Relaxed crystal structures

CsPbPO4 (Pnma), relaxed in r2SCAN:
{"group": "Pnma", "cell": {"a": 9.965, "b": 5.672, "c": 9.079}, "sites": [["Cs", "4c", 0.0234, 0.25, 0.1488], ["Pb", "4c", 0.1583, 0.25, 0.593], ["P", "4c", 0.3338, 0.25, 0.9126], ["O", "4c", 0.3983, 0.25, 0.7594], ["O", "4c", 0.4432, 0.25, 0.0351], ["O", "8d", 0.2451, 0.0267, 0.9333]]}

CsN3·H2O (Pnma), relaxed in r2SCAN:
{"group": "Pnma", "cell": {"a": 8.692, "b": 4.431, "c": 12.967}, "sites": [["Cs", "4c", 0.2435, 0.25, 0.0504], ["N", "4c", -0.0022, 0.25, 0.8676], ["N", "4c", 0.016, 0.25, 0.7785], ["N", "4c", 0.034, 0.25, 0.6878], ["O", "4c", 0.1194, 0.25, 0.4028], ["H", "8d", 0.0734, 0.0756, 0.368]]}

Cs2(CN)(N3) (Pnma), relaxed in r2SCAN:
{"group": "Pnma", "cell": {"a": 12.772, "b": 8.196, "c": 6.605}, "sites": [["Cs", "8d", 0.124, 0.0076, 0.7668], ["N", "4c", 0.127, 0.25, 0.2647], ["N", "4c", 0.1919, 0.25, 0.3913], ["N", "4c", 0.0623, 0.25, 0.1377], ["C", "4c", 0.3404, 0.25, 0.8555], ["N", "4c", 0.4321, 0.25, 0.8564]]}

CsLi(N3)(OH) (Pnma), relaxed in r2SCAN:
{"group": "Pnma", "cell": {"a": 6.385, "b": 5.705, "c": 12.382}, "sites": [["Cs", "4c", 0.267, 0.75, 0.8594], ["Li", "4c", 0.8099, 0.25, 0.8157], ["O", "4c", 0.1079, 0.25, 0.7949], ["H", "4c", 0.1478, 0.25, 0.8698], ["N", "4c", 0.7568, 0.75, 0.9203], ["N", "8d", 0.7555, 0.5439, 0.9199]]}

CsY(CN2)F2 (P4/nmm), relaxed in r2SCAN:
{"group": "P4/nmm", "origin": 2, "cell": {"a": 6.291, "c": 7.01}, "sites": [["Cs", "2c", 0.25, 0.25, 0.4324], ["Y", "2a", 0.75, 0.25, 0], ["C", "2b", 0.75, 0.25, 0.5], ["N", "4f", 0.75, 0.25, 0.3259], ["F", "4d", 0, 0, 0]]}

CsCa(N3)Cl2 (Pnma), relaxed in r2SCAN:
{"group": "Pnma", "cell": {"a": 12.428, "b": 7.437, "c": 7.829}, "sites": [["Cs", "4c", 0.5531, 0.25, 0.8266], ["Ca", "4c", 0.2482, 0.25, 0.128], ["N", "4c", 0.4341, 0.25, 0.2003], ["N", "4c", 0.495, 0.25, 0.3143], ["N", "4c", 0.5571, 0.25, 0.4264], ["Cl", "8d", 0.2078, -0.0051, 0.3738]]}

Cs2CN2HCl (Pnma), relaxed in r2SCAN:
{"group": "Pnma", "cell": {"a": 14.287, "b": 8.314, "c": 5.653}, "sites": [["Cs", "8d", 0.1042, -0.0004, 0.7593], ["C", "4c", 0.1447, 0.25, 0.2889], ["N", "4c", 0.2322, 0.25, 0.3304], ["N", "4c", 0.0647, 0.25, 0.2286], ["H", "4c", 0.2535, 0.25, 0.5027], ["Cl", "4c", 0.3876, 0.25, 0.7639]]}

Cs2(N3)(OH) (Pnma), relaxed in r2SCAN:
{"group": "Pnma", "cell": {"a": 10.119, "b": 8.055, "c": 7.079}, "sites": [["Cs", "8d", 0.142, 0.0136, 0.6796], ["N", "4c", 0.0736, 0.25, 0.1596], ["N", "4c", 0.1364, 0.25, 0.2999], ["N", "4c", 0.0076, 0.25, 0.0229], ["O", "4c", 0.3545, 0.25, 0.875], ["H", "4c", 0.3936, 0.25, 0.7509]]}
